Relaxed point defects in SrNb2Se4 (Pbcm)

Each is one defect in a periodic cell, named by the atoms that it adds and removes. Nearby atoms may have rearranged, and its site needn't be the most stable one. Unless it was free, the lattice is the bulk crystal's, which may come from another functional.

Nb in place of one Sr atom (Nb33Se64Sr15, charge -1, atomic moments summing to 3.1 μB), loosely relaxed in r2SCAN+rVV10:
112
Lattice="0 0 -14.0731 12.2124 0 -7.0366 0 -15.4817 0" pbc="T T T"
Nb 11.161 -11.639 -19.372
Se 9.205 -9.962 -19.373
Se 9.239 -5.53 -19.309
Se 9.125 -2.213 -19.306
Sr 11.076 -0.022 -19.35
Se 12.195 -13.283 -17.606
Nb 8.139 -11.615 -17.621
Se 12.21 -9.984 -17.616
Se 6.14 -2.201 -17.566
Se 6.145 -5.508 -17.542
Nb 10.183 -3.859 -17.546
Se 9.187 -13.278 -15.868
Nb 5.045 -11.586 -15.861
Nb 11.159 -11.61 -15.855
Sr 7.201 -15.457 -15.751
Se 9.09 -9.963 -15.844
Sr 4.968 -7.717 -15.837
Sr 11.068 -7.719 -15.843
Se 3.04 -5.486 -15.769
Se 9.118 -5.502 -15.786
Nb 7.152 -3.825 -15.779
Se 3.153 -2.154 -15.784
Se 9.23 -2.183 -15.782
Se 5.98 -13.31 -14.074
Se 12.191 -13.28 -14.103
Nb 8.11 -11.651 -14.106
Nb 2.037 -11.623 -14.111
Se 6.09 -9.961 -14.094
Se 12.191 -9.967 -14.092
Se 0.036 -5.501 -14.048
Se 6.119 -5.507 -14.049
Nb 10.186 -3.863 -14.026
Nb 4.089 -3.832 -14.01
Se 0.036 -2.197 -14.037
Se 6.148 -2.173 -13.944
Nb 4.34 -0.107 -13.41
Se 3.058 -13.35 -12.396
Se 9.18 -9.99 -12.365
Se 9.08 -13.299 -12.335
Nb 5.051 -11.613 -12.339
Nb 11.154 -11.643 -12.345
Se 3.075 -9.98 -12.347
Sr 1.144 -7.756 -12.307
Sr 7.256 -7.764 -12.324
Se 3.128 -5.523 -12.282
Se 9.25 -5.549 -12.267
Nb 1.082 -3.856 -12.288
Nb 7.165 -3.908 -12.257
Se 9.126 -2.232 -12.256
Sr 11.076 -0.028 -12.304
Se 3.09 -2.169 -12.216
Se 6.058 -13.252 -10.617
Se 12.194 -13.263 -10.566
Nb 2.052 -11.657 -10.606
Nb 8.118 -11.615 -10.588
Se 12.169 -9.954 -10.592
Se 6.081 -9.937 -10.587
Se 6.109 -2.245 -10.565
Se 6.139 -5.558 -10.513
Se 0.035 -5.505 -10.527
Nb 4.099 -3.888 -10.502
Nb 10.195 -3.87 -10.503
Se 0.027 -2.208 -10.53
Sr 7.156 -15.456 -8.95
Se 2.984 -9.962 -8.852
Sr 1.176 -15.462 -8.808
Se 3.115 -13.271 -8.825
Se 9.179 -13.268 -8.828
Nb 5.068 -11.594 -8.84
Nb 11.149 -11.593 -8.823
Se 9.089 -9.938 -8.832
Sr 4.963 -7.728 -8.775
Sr 11.081 -7.716 -8.782
Nb 7.159 -3.855 -8.777
Nb 1.064 -3.846 -8.76
Se 9.215 -2.187 -8.761
Se 3.015 -5.528 -8.743
Se 9.134 -5.513 -8.745
Se 3.143 -2.212 -8.749
Se 6.096 -13.269 -7.081
Se 12.183 -13.263 -7.067
Nb 2.035 -11.621 -7.078
Nb 8.146 -11.611 -7.067
Se 6.094 -9.961 -7.05
Se 12.195 -9.964 -7.044
Se 0.022 -5.521 -7.018
Se 6.135 -5.524 -7.013
Nb 4.084 -3.874 -6.987
Nb 10.188 -3.852 -6.995
Se 0.037 -2.213 -6.997
Se 6.142 -2.215 -7.017
Se 2.988 -13.282 -5.31
Se 9.09 -13.284 -5.307
Nb 5.057 -11.635 -5.308
Se 3.095 -9.96 -5.33
Sr 1.137 -7.763 -5.276
Sr 7.253 -7.758 -5.273
Sr 4.996 -0.019 -5.281
Se 3.132 -5.541 -5.219
Nb 1.065 -3.887 -5.239
Nb 7.167 -3.881 -5.244
Se 3.028 -2.216 -5.236
Nb 2.023 -11.593 -3.568
Se 6.085 -9.956 -3.551
Se 6.088 -13.264 -3.524
Se 0.049 -5.516 -3.465
Nb 4.089 -3.856 -3.469
Se 0.033 -2.207 -3.492
Se 3.087 -13.24 -1.821
Se 2.975 -9.93 -1.794
Sr 1.169 -15.444 -1.723
Nb 1.076 -3.828 -1.717

Nb in place of one Sr atom (Nb33Se64Sr15, charge -3, atomic moments summing to 1.9 μB), loosely relaxed in r2SCAN+rVV10:
112
Lattice="0 0 -14.0731 12.2124 0 -7.0366 0 -15.4817 0" pbc="T T T"
Nb 11.178 -11.637 -19.354
Se 9.23 -9.947 -19.368
Se 9.224 -5.536 -19.315
Se 9.116 -2.203 -19.311
Sr 11.093 -0.018 -19.331
Se 6.117 -13.273 -17.582
Nb 8.164 -11.606 -17.614
Se 6.136 -2.187 -17.563
Se 6.133 -5.5 -17.541
Nb 10.16 -3.863 -17.549
Se 9.217 -13.269 -15.858
Se 9.113 -9.934 -15.855
Se 3.136 -13.32 -15.837
Nb 5.071 -11.597 -15.841
Nb 11.178 -11.596 -15.848
Sr 4.947 -7.712 -15.833
Sr 11.086 -7.711 -15.839
Se 3.026 -5.469 -15.775
Se 9.096 -5.509 -15.786
Nb 7.141 -3.807 -15.774
Se 9.223 -2.175 -15.786
Se 3.095 -2.092 -15.819
Sr 7.215 -15.444 -15.737
Se 6.074 -13.27 -14.066
Nb 2.077 -11.649 -14.076
Nb 8.15 -11.613 -14.107
Se 0.013 -9.973 -14.07
Se 6.1 -9.942 -14.091
Se 0.023 -5.511 -14.058
Se 6.083 -5.49 -14.054
Nb 10.172 -3.86 -14.032
Nb 4.043 -3.797 -14.01
Se 0.013 -2.196 -14.037
Se 6.098 -2.134 -13.952
Nb 3.858 -0.231 -13.798
Se 3.116 -13.398 -12.38
Se 9.105 -13.275 -12.338
Nb 5.074 -11.623 -12.335
Nb 11.175 -11.624 -12.343
Se 3.112 -9.977 -12.34
Se 9.21 -9.955 -12.337
Sr 1.161 -7.766 -12.324
Sr 7.231 -7.76 -12.345
Se 3.121 -5.521 -12.291
Se 9.221 -5.542 -12.278
Nb 1.066 -3.867 -12.299
Nb 7.141 -3.887 -12.276
Se 9.106 -2.215 -12.267
Sr 11.075 -0.02 -12.333
Se 3.042 -2.167 -12.185
Se 0.009 -13.282 -10.556
Se 6.091 -13.253 -10.615
Se 12.197 -13.261 -10.582
Nb 2.09 -11.669 -10.615
Nb 8.146 -11.61 -10.572
Se 0.03 -9.972 -10.573
Se 6.105 -9.939 -10.577
Se 6.09 -2.235 -10.571
Se 6.128 -5.554 -10.527
Se 0.019 -5.518 -10.54
Nb 4.086 -3.885 -10.507
Nb 10.169 -3.872 -10.514
Se 0.011 -2.219 -10.529
Sr 7.159 -15.454 -8.946
Sr 1.178 -15.463 -8.812
Se 3.138 -13.28 -8.808
Se 9.203 -13.281 -8.813
Nb 5.096 -11.604 -8.828
Nb 11.171 -11.6 -8.807
Se 3.013 -9.972 -8.839
Se 9.111 -9.943 -8.81
Sr 4.982 -7.732 -8.77
Sr 11.092 -7.723 -8.765
Se 9.119 -5.522 -8.755
Nb 1.051 -3.859 -8.764
Nb 7.147 -3.852 -8.789
Se 9.204 -2.187 -8.766
Se 3.008 -5.544 -8.742
Se 3.126 -2.221 -8.746
Se -0.001 -13.274 -7.062
Se 6.124 -13.284 -7.064
Nb 2.062 -11.624 -7.055
Se 0.012 -9.956 -7.051
Se 12.207 -13.267 -7.039
Nb 8.173 -11.616 -7.049
Se 6.112 -9.965 -7.037
Se 0.011 -5.525 -7.012
Se 6.132 -5.528 -7.013
Nb 4.073 -3.876 -6.982
Nb 10.17 -3.857 -6.997
Se 0.034 -2.215 -7.005
Se 6.131 -2.208 -7.023
Se 3.006 -13.298 -5.295
Se 9.113 -13.287 -5.288
Nb 5.073 -11.647 -5.291
Se 3.115 -9.97 -5.295
Sr 1.158 -7.769 -5.273
Sr 7.246 -7.764 -5.258
Sr 5.005 -0.019 -5.26
Se 3.137 -5.543 -5.213
Nb 1.074 -3.891 -5.246
Nb 7.164 -3.876 -5.246
Se 3.016 -2.201 -5.249
Nb 2.063 -11.629 -3.536
Se -0.001 -9.959 -3.533
Se 6.093 -9.956 -3.536
Se 0.034 -5.522 -3.473
Nb 4.075 -3.838 -3.476
Se 0.006 -2.211 -3.516
Sr 1.034 -15.431 -1.773
Se 2.996 -9.958 -1.768
Nb 1.059 -3.819 -1.719

Nb in place of one Sr atom (Nb33Se64Sr15, charge -2, atomic moments summing to 3.8 μB), loosely relaxed in r2SCAN+rVV10:
112
Lattice="0 0 -14.0731 12.2124 0 -7.0366 0 -15.4817 0" pbc="T T T"
Nb 11.179 -11.634 -19.369
Se 9.225 -9.952 -19.381
Se 9.229 -5.529 -19.303
Se 9.124 -2.211 -19.301
Sr 11.1 -0.023 -19.347
Se 6.11 -13.253 -17.589
Nb 8.159 -11.598 -17.625
Se 6.143 -5.505 -17.535
Nb 10.167 -3.864 -17.532
Se 6.14 -2.197 -17.55
Se 3.118 -13.264 -15.865
Se 9.198 -13.259 -15.867
Nb 5.065 -11.574 -15.852
Nb 11.179 -11.599 -15.862
Se 9.117 -9.934 -15.867
Sr 4.956 -7.704 -15.842
Sr 11.086 -7.713 -15.833
Se 3.034 -5.466 -15.754
Se 9.106 -5.508 -15.771
Nb 7.142 -3.821 -15.764
Se 9.216 -2.177 -15.774
Se 3.125 -2.105 -15.804
Sr 7.174 -15.438 -15.706
Se 12.205 -13.275 -14.109
Se 6.058 -13.239 -14.075
Nb 2.065 -11.627 -14.104
Nb 8.139 -11.599 -14.117
Se 6.104 -9.92 -14.103
Se 0.021 -5.514 -14.049
Se 6.087 -5.495 -14.039
Nb 10.173 -3.859 -14.019
Nb 4.058 -3.803 -13.987
Se 0.03 -2.206 -14.027
Se 6.13 -2.159 -13.938
Nb 3.987 -0.449 -13.831
Se 3.116 -13.378 -12.423
Se 9.096 -13.267 -12.351
Nb 5.079 -11.599 -12.353
Nb 11.174 -11.623 -12.354
Se 9.212 -9.952 -12.354
Se 3.094 -9.975 -12.349
Sr 1.144 -7.761 -12.313
Sr 7.249 -7.756 -12.329
Se 3.119 -5.532 -12.275
Se 9.236 -5.544 -12.263
Nb 1.059 -3.879 -12.272
Nb 7.15 -3.908 -12.252
Se 9.109 -2.225 -12.251
Sr 11.063 -0.019 -12.32
Se 3.029 -2.177 -12.145
Se 0.003 -13.284 -10.573
Se 12.198 -13.253 -10.583
Se 6.087 -13.24 -10.63
Nb 2.081 -11.673 -10.627
Nb 8.14 -11.599 -10.589
Se 0.03 -9.984 -10.581
Se 12.199 -9.957 -10.584
Se 6.099 -9.928 -10.581
Se 6.086 -2.254 -10.554
Se 6.134 -5.566 -10.504
Se 0.017 -5.521 -10.518
Nb 4.08 -3.909 -10.479
Nb 10.18 -3.869 -10.499
Se 0.011 -2.221 -10.518
Sr 7.144 -15.456 -8.956
Se 3.004 -9.977 -8.861
Sr 1.186 -15.464 -8.816
Se 3.138 -13.281 -8.833
Se 9.189 -13.269 -8.832
Nb 5.091 -11.6 -8.84
Nb 11.164 -11.594 -8.822
Se 9.106 -9.937 -8.823
Sr 4.965 -7.73 -8.771
Sr 11.085 -7.717 -8.784
Nb 7.148 -3.859 -8.769
Se 9.202 -2.188 -8.753
Se 2.999 -5.549 -8.718
Se 9.125 -5.517 -8.742
Nb 1.05 -3.859 -8.748
Se 3.129 -2.228 -8.734
Se 6.114 -13.274 -7.074
Se 12.202 -13.255 -7.059
Nb 2.055 -11.626 -7.081
Nb 8.162 -11.611 -7.065
Se 0.012 -9.96 -7.064
Se 6.108 -9.962 -7.049
Se 0.008 -5.521 -6.998
Se 6.129 -5.528 -7.001
Nb 4.076 -3.881 -6.973
Nb 10.177 -3.857 -6.991
Se 0.031 -2.214 -6.993
Se 6.13 -2.213 -7.011
Se 3.007 -13.288 -5.31
Se 9.109 -13.28 -5.302
Nb 5.072 -11.634 -5.306
Se 3.105 -9.966 -5.325
Sr 1.144 -7.764 -5.269
Sr 7.257 -7.759 -5.265
Se 3.128 -5.542 -5.201
Nb 1.062 -3.885 -5.229
Nb 7.162 -3.878 -5.237
Se 3.026 -2.211 -5.232
Sr 5.009 -0.018 -5.246
Nb 2.049 -11.605 -3.557
Se 6.093 -9.947 -3.552
Se 0.037 -5.516 -3.464
Nb 4.089 -3.851 -3.463
Se 0.013 -2.207 -3.495
Sr 1.099 -15.423 -1.758
Se 2.986 -9.932 -1.793
Nb 1.059 -3.829 -1.712
Se 0.003 -9.965 -0.012

Nb in place of one Se atom (Nb33Se63Sr16, charge -1), loosely relaxed in r2SCAN+rVV10:
112
Lattice="0 0 -14.0731 12.2124 0 -7.0366 0 -15.4817 0" pbc="T T T"
Nb 11.14 -11.626 -19.357
Se 9.189 -9.95 -19.356
Se 9.235 -5.546 -19.348
Sr 11.069 0.001 -19.298
Nb 8.139 -11.597 -17.592
Se 12.204 -9.943 -17.622
Se 6.136 -5.509 -17.591
Nb 10.193 -3.872 -17.589
Sr 7.274 -15.463 -15.892
Se 3.128 -13.255 -15.825
Se 9.228 -13.265 -15.849
Nb 5.087 -11.562 -15.826
Nb 11.165 -11.573 -15.838
Se 9.098 -9.933 -15.827
Sr 5.019 -7.681 -15.837
Sr 11.08 -7.724 -15.85
Se 9.13 -5.512 -15.829
Nb 7.171 -3.842 -15.836
Se 3.125 -2.195 -15.822
Se 9.245 -2.197 -15.835
Se 3.029 -9.871 -15.671
Se 6.135 -13.311 -14.148
Se 12.208 -13.236 -14.083
Nb 8.171 -11.63 -14.072
Se 6.162 -9.857 -14.125
Se 12.189 -9.935 -14.064
Se 0.034 -5.529 -14.068
Se 6.147 -5.509 -14.075
Nb 4.084 -3.872 -14.064
Nb 10.19 -3.861 -14.068
Se 6.143 -2.211 -14.073
Nb 1.99 -11.675 -14.028
Se 0.03 -2.215 -14.044
Nb 3.666 -9.843 -12.958
Nb 5.058 -11.788 -12.362
Sr 11.107 -15.48 -12.306
Se 2.957 -13.372 -12.309
Se 9.106 -13.278 -12.302
Nb 11.17 -11.614 -12.306
Se 9.2 -9.957 -12.317
Sr 1.137 -7.831 -12.306
Sr 7.258 -7.752 -12.301
Se 3.14 -5.566 -12.311
Se 9.239 -5.53 -12.311
Nb 1.072 -3.898 -12.306
Nb 7.175 -3.876 -12.308
Se 3.029 -2.228 -12.311
Se 9.139 -2.206 -12.311
Sr 5.003 -0.037 -12.314
Nb 2.103 -11.509 -10.693
Se 5.925 -9.972 -10.672
Se 0.035 -13.204 -10.559
Nb 8.09 -11.602 -10.588
Nb 4.083 -3.873 -10.553
Se 0.038 -2.218 -10.56
Se 6.105 -13.364 -10.479
Se 12.193 -9.932 -10.544
Se 0.037 -5.523 -10.545
Se 6.144 -5.511 -10.543
Nb 10.19 -3.862 -10.549
Se 6.141 -2.212 -10.549
Sr 1.154 -15.429 -8.805
Se 3.059 -13.207 -8.833
Se 9.166 -13.224 -8.821
Nb 5.027 -11.577 -8.813
Nb 11.131 -11.575 -8.809
Se 2.979 -9.892 -8.842
Se 9.044 -9.919 -8.828
Sr 4.974 -7.716 -8.817
Sr 11.068 -7.73 -8.765
Se 3.022 -5.514 -8.792
Se 9.13 -5.514 -8.795
Nb 1.061 -3.847 -8.789
Nb 7.169 -3.843 -8.783
Se 3.127 -2.195 -8.796
Se 9.243 -2.2 -8.786
Sr 7.272 -15.461 -8.721
Se 12.087 -13.309 -7.049
Se 6.057 -13.238 -7.041
Nb 2.034 -11.57 -7.04
Nb 8.114 -11.592 -7.049
Se 12.185 -9.986 -7.023
Se 6.067 -9.936 -7.048
Se 0.024 -5.517 -7.044
Se 6.128 -5.519 -7.046
Nb 4.073 -3.867 -7.03
Nb 10.193 -3.873 -7.029
Se 0.032 -2.207 -7.026
Se 6.124 -2.216 -7.013
Sr 4.932 -15.471 -5.276
Se 9.067 -13.271 -5.286
Se 2.967 -13.229 -5.254
Nb 5.048 -11.598 -5.276
Sr 1.124 -7.759 -5.28
Sr 7.235 -7.763 -5.292
Se 3.119 -5.536 -5.272
Nb 1.052 -3.885 -5.268
Nb 7.168 -3.888 -5.278
Se 3.013 -2.219 -5.274
Se 9.132 -2.222 -5.276
Se 3.091 -9.926 -5.242
Se -0.001 -13.241 -3.5
Se 6.082 -13.238 -3.518
Nb 2.042 -11.574 -3.457
Se 6.091 -9.937 -3.533
Se 0.023 -5.521 -3.496
Nb 4.074 -3.865 -3.512
Se 0.032 -2.206 -3.512
Se 6.127 -2.211 -3.539
Se 3.021 -5.514 -1.756
Sr 1.149 -15.431 -1.721
Nb 1.058 -3.847 -1.744

Nb in place of one Se atom (Nb33Se63Sr16, charge -3), relaxed in r2SCAN+rVV10:
112
Lattice="0 0 -14.0731 12.2124 0 -7.0366 0 -15.4817 0" pbc="T T T"
Nb 11.11 -11.663 -19.391
Se 9.161 -9.981 -19.339
Se 9.221 -5.568 -19.325
Sr 11.024 -0.022 -19.268
Se 12.199 -9.935 -17.691
Nb 8.1 -11.608 -17.571
Nb 10.187 -3.893 -17.571
Se 6.122 -2.213 -17.587
Se 6.112 -5.532 -17.537
Nb 11.17 -11.578 -15.89
Sr 11.089 -7.738 -15.915
Sr 7.268 -15.443 -15.846
Se 9.223 -13.262 -15.846
Nb 5.017 -11.552 -15.845
Se 9.087 -9.937 -15.823
Se 3.011 -5.488 -15.795
Se 9.114 -5.526 -15.807
Nb 7.159 -3.832 -15.81
Se 3.1 -2.174 -15.824
Se 9.239 -2.201 -15.823
Sr 4.916 -7.722 -15.713
Nb 1.735 -11.695 -14.276
Se 6.112 -13.307 -14.125
Se 12.21 -13.232 -14.125
Nb 8.161 -11.64 -14.067
Se 6.085 -9.935 -14.05
Se 12.194 -9.945 -14.11
Se 6.113 -5.483 -14.057
Nb 10.175 -3.872 -14.054
Se 0.042 -5.545 -14.048
Nb 4.063 -3.822 -14.04
Se 0.003 -2.213 -14.035
Se 6.131 -2.177 -14.04
Nb 3.541 -10.3 -13.043
Se 3.075 -13.063 -12.469
Sr 1.426 -7.94 -12.396
Sr 11.11 -15.48 -12.342
Sr 4.936 -15.418 -12.278
Se 9.115 -13.305 -12.321
Nb 11.153 -11.623 -12.34
Se 9.189 -9.96 -12.304
Sr 7.163 -7.768 -12.319
Se 3.136 -5.492 -12.297
Se 9.204 -5.545 -12.299
Nb 1.067 -3.875 -12.3
Nb 7.157 -3.863 -12.289
Se 3.001 -2.167 -12.289
Se 9.135 -2.211 -12.294
Nb 5.392 -11.725 -12.156
Nb 2.079 -11.507 -10.694
Se 12.182 -13.265 -10.577
Se 0.047 -13.242 -10.601
Se 12.152 -9.954 -10.566
Se 0.055 -5.547 -10.567
Nb 8.174 -11.643 -10.52
Se 6.171 -9.932 -10.496
Se 6.114 -5.496 -10.536
Nb 10.172 -3.88 -10.538
Nb 4.067 -3.833 -10.541
Se 0.021 -2.224 -10.542
Se 6.131 -2.186 -10.532
Se 6.178 -13.424 -10.401
Se 3.093 -13.212 -8.9
Se 3.026 -9.902 -8.897
Sr 1.158 -15.412 -8.816
Se 9.178 -13.295 -8.779
Nb 5.104 -11.596 -8.804
Nb 11.095 -11.615 -8.803
Se 9.069 -9.944 -8.777
Sr 4.989 -7.728 -8.819
Sr 11.051 -7.726 -8.77
Se 3.024 -5.516 -8.794
Se 9.104 -5.525 -8.779
Nb 1.051 -3.862 -8.788
Nb 7.147 -3.846 -8.766
Se 3.11 -2.189 -8.759
Se 9.233 -2.222 -8.767
Sr 7.269 -0.015 -8.639
Se 12.004 -13.417 -7.058
Nb 2.053 -11.58 -7.098
Se 6.044 -13.262 -6.998
Nb 8.112 -11.63 -7.028
Se 6.075 -9.955 -7.009
Se 12.07 -9.949 -7.044
Se 0.007 -5.537 -7.044
Se 6.115 -5.537 -7.023
Nb 4.059 -3.881 -7.009
Nb 10.183 -3.895 -7.009
Se 0.024 -2.222 -7.029
Se 6.105 -2.237 -6.972
Se 2.954 -13.252 -5.316
Se 3.076 -9.932 -5.3
Sr 1.097 -7.788 -5.274
Nb 1.038 -3.899 -5.264
Se 9.112 -2.254 -5.257
Se 2.997 -2.229 -5.262
Sr 4.914 -15.478 -5.23
Se 9.03 -13.302 -5.248
Nb 5.029 -11.608 -5.248
Sr 7.218 -7.779 -5.249
Se 3.103 -5.551 -5.247
Nb 7.148 -3.913 -5.243
Se 6.047 -13.255 -3.483
Nb 2.012 -11.596 -3.539
Se 6.057 -9.919 -3.498
Se 0.016 -5.529 -3.487
Nb 4.064 -3.862 -3.495
Se 0.007 -2.218 -3.515
Se 3.077 -13.288 -1.842
Sr 1.101 -15.43 -1.739
Se 2.924 -9.876 -1.709
Nb 1.037 -3.844 -1.73

Nb in place of one Se atom (Nb33Se63Sr16, charge -2, atomic moments summing to 0.5 μB), relaxed in r2SCAN+rVV10:
112
Lattice="0 0 -14.0731 12.2124 0 -7.0366 0 -15.4817 0" pbc="T T T"
Nb 11.11 -11.663 -19.393
Se 9.162 -9.981 -19.341
Se 9.223 -5.565 -19.324
Sr 11.023 -0.023 -19.266
Se 12.191 -9.936 -17.685
Se 6.05 -13.252 -17.555
Nb 8.102 -11.606 -17.572
Nb 10.187 -3.891 -17.57
Se 6.121 -2.216 -17.582
Se 6.114 -5.529 -17.542
Nb 11.165 -11.577 -15.888
Sr 11.088 -7.736 -15.898
Sr 7.261 -15.444 -15.835
Se 9.219 -13.259 -15.842
Nb 5.02 -11.555 -15.848
Se 9.087 -9.932 -15.828
Sr 4.931 -7.715 -15.756
Se 3.009 -5.496 -15.8
Se 9.116 -5.524 -15.806
Nb 7.156 -3.839 -15.805
Se 3.102 -2.184 -15.818
Se 9.234 -2.203 -15.821
Nb 1.73 -11.701 -14.289
Se 6.11 -13.288 -14.113
Se 12.21 -13.232 -14.126
Nb 8.164 -11.627 -14.066
Se 6.083 -9.931 -14.05
Se 12.197 -9.947 -14.11
Se 0.036 -5.546 -14.051
Se 6.117 -5.494 -14.055
Nb 10.176 -3.87 -14.053
Nb 4.068 -3.838 -14.045
Se 0.003 -2.217 -14.036
Se 6.127 -2.186 -14.037
Nb 3.52 -10.284 -13.057
Se 3.081 -13.04 -12.472
Sr 1.341 -7.918 -12.377
Sr 4.937 -15.419 -12.277
Se 9.115 -13.297 -12.324
Nb 11.158 -11.624 -12.342
Se 9.201 -9.961 -12.302
Sr 7.208 -7.769 -12.309
Se 3.126 -5.506 -12.292
Se 9.211 -5.54 -12.298
Nb 1.056 -3.881 -12.299
Nb 7.158 -3.869 -12.288
Se 3.007 -2.186 -12.289
Se 9.133 -2.212 -12.293
Sr 11.106 -0.001 -12.342
Nb 5.384 -11.698 -12.144
Nb 2.078 -11.492 -10.697
Se 12.181 -13.266 -10.578
Se 0.051 -13.236 -10.601
Se 12.154 -9.958 -10.568
Se 0.049 -5.545 -10.562
Nb 8.178 -11.639 -10.521
Se 6.186 -9.92 -10.481
Se 6.118 -5.503 -10.533
Nb 10.173 -3.878 -10.536
Nb 4.072 -3.845 -10.532
Se 0.022 -2.226 -10.539
Se 6.129 -2.192 -10.533
Se 6.18 -13.413 -10.41
Se 3.093 -13.205 -8.91
Se 3.028 -9.897 -8.893
Sr 1.16 -15.413 -8.81
Se 9.175 -13.295 -8.78
Nb 5.107 -11.592 -8.804
Nb 11.094 -11.616 -8.806
Se 9.071 -9.945 -8.774
Sr 4.994 -7.725 -8.791
Sr 11.046 -7.727 -8.784
Se 3.022 -5.52 -8.788
Se 9.105 -5.524 -8.779
Nb 1.053 -3.864 -8.786
Nb 7.147 -3.849 -8.766
Se 3.111 -2.196 -8.761
Se 9.232 -2.221 -8.767
Sr 7.266 -0.016 -8.646
Se 12.001 -13.418 -7.062
Nb 2.056 -11.581 -7.102
Se 12.069 -9.951 -7.051
Se 6.045 -13.263 -7.001
Nb 8.113 -11.631 -7.027
Se 6.078 -9.959 -7.004
Se 0.008 -5.534 -7.041
Se 6.116 -5.532 -7.019
Nb 4.057 -3.882 -7.008
Nb 10.183 -3.895 -7.011
Se 0.025 -2.222 -7.027
Se 6.105 -2.238 -6.974
Se 2.955 -13.256 -5.323
Nb 5.029 -11.613 -5.25
Se 3.077 -9.935 -5.304
Sr 1.099 -7.787 -5.275
Sr 7.226 -7.778 -5.252
Nb 1.039 -3.898 -5.262
Se 9.114 -2.253 -5.258
Se 2.998 -2.229 -5.259
Se 9.031 -13.302 -5.248
Se 3.103 -5.553 -5.247
Nb 7.15 -3.91 -5.241
Sr 4.919 0.001 -5.228
Nb 2.01 -11.597 -3.549
Se 6.058 -9.926 -3.504
Se 0.016 -5.529 -3.488
Nb 4.062 -3.867 -3.494
Se 0.009 -2.219 -3.514
Se 3.081 -13.287 -1.851
Sr 1.104 -15.434 -1.743
Se 2.926 -9.888 -1.72
Nb 1.037 -3.847 -1.731

Se in place of one Sr atom (Nb32Se65Sr15, charge -2), relaxed in r2SCAN+rVV10:
112
Lattice="0 0 -14.0731 12.2124 0 -7.0366 0 -15.4817 0" pbc="T T T"
Se 9.233 -5.548 -19.362
Se 9.185 -2.211 -19.363
Sr 11.281 -0.007 -19.351
Nb 11.16 -11.589 -19.347
Se 9.185 -9.959 -19.341
Nb 8.158 -11.625 -17.588
Se 12.137 -9.903 -17.564
Se 6.163 -5.515 -17.601
Nb 10.181 -3.894 -17.589
Se 6.154 -2.209 -17.578
Se 6.101 -13.274 -17.541
Se 12.21 -5.589 -17.549
Sr 5.022 -7.706 -15.852
Se 9.189 -13.28 -15.817
Se 3.097 -13.176 -15.796
Nb 5.078 -11.553 -15.817
Nb 11.149 -11.584 -15.813
Se 9.083 -9.946 -15.819
Sr 11.058 -7.721 -15.753
Se 9.128 -5.52 -15.825
Nb 7.165 -3.858 -15.811
Se 3.163 -2.275 -15.813
Se 9.222 -2.191 -15.843
Sr 7.15 -15.468 -15.613
Nb 8.13 -11.619 -14.066
Nb 2.014 -11.476 -14.095
Se 6.124 -9.904 -14.078
Se 6.187 -5.588 -14.089
Nb 4.101 -4 -14.107
Nb 10.206 -3.857 -14.085
Se 6.035 -13.213 -14.017
Se 12.195 -9.971 -14.036
Se 0.041 -2.31 -14.05
Se 6.078 -2.285 -14.014
Se 9.096 -13.307 -12.306
Se 2.98 -13.004 -12.308
Nb 11.188 -11.673 -12.309
Nb 5.081 -11.525 -12.312
Se 9.231 -9.996 -12.305
Se 3.108 -9.833 -12.304
Sr 1.057 -7.784 -12.317
Sr 7.312 -7.784 -12.316
Se 3.137 -5.681 -12.325
Se 9.277 -5.541 -12.325
Nb 1.038 -4.029 -12.321
Nb 7.178 -3.93 -12.321
Se 3.049 -2.494 -12.328
Se 9.127 -2.217 -12.328
Se 2.711 -0.002 -12.323
Sr 11.144 -0.033 -12.31
Se 6.033 -13.212 -10.602
Nb 8.13 -11.619 -10.551
Se 12.198 -9.971 -10.581
Se 6.182 -5.586 -10.556
Nb 10.207 -3.855 -10.563
Se 0.044 -2.308 -10.595
Se 6.078 -2.282 -10.634
Se 0.004 -13.186 -10.536
Nb 2.015 -11.481 -10.521
Se 6.126 -9.905 -10.54
Nb 4.1 -3.996 -10.541
Sr 7.149 -15.469 -9.021
Sr 1.301 -0.001 -9.046
Sr 11.055 -7.721 -8.876
Se 9.187 -13.279 -8.793
Se 3.095 -13.182 -8.813
Nb 5.075 -11.554 -8.805
Nb 11.149 -11.583 -8.809
Se 9.082 -9.945 -8.794
Sr 5.018 -7.706 -8.779
Se 3.016 -5.587 -8.757
Se 9.128 -5.517 -8.83
Nb 1.074 -3.894 -8.796
Nb 7.163 -3.857 -8.833
Se 3.161 -2.272 -8.837
Se 9.222 -2.191 -8.808
Se 3.005 -9.875 -8.736
Se 0.022 -13.292 -7.076
Se 6.103 -13.274 -7.078
Se 12.132 -9.901 -7.054
Nb 10.18 -3.895 -7.057
Se 0.066 -2.198 -7.072
Se 6.151 -2.208 -7.066
Nb 2.052 -11.595 -7.02
Nb 8.157 -11.624 -7.028
Se 6.111 -9.963 -7.011
Se 0.039 -5.519 -7.025
Se 6.166 -5.515 -7.045
Nb 4.099 -3.889 -7.043
Se 3.008 -13.289 -5.27
Se 9.14 -13.298 -5.27
Nb 5.079 -11.648 -5.274
Se 3.131 -9.961 -5.269
Sr 1.179 -7.774 -5.281
Sr 7.25 -7.757 -5.282
Se 3.139 -5.543 -5.288
Nb 1.081 -3.869 -5.283
Nb 7.194 -3.868 -5.284
Se 3.062 -2.219 -5.29
Sr 5.042 -0.019 -5.277
Se 0.022 -13.293 -3.466
Nb 2.053 -11.595 -3.523
Se 6.115 -9.963 -3.535
Se 0.036 -5.518 -3.545
Nb 4.1 -3.889 -3.531
Se 0.07 -2.198 -3.496
Se 3.007 -9.874 -1.805
Se 3.016 -5.588 -1.823
Nb 1.075 -3.895 -1.771
Sr 1.312 0.001 -1.498
Se -0.001 -5.59 -0.058
Se 0.004 -13.182 -0.009
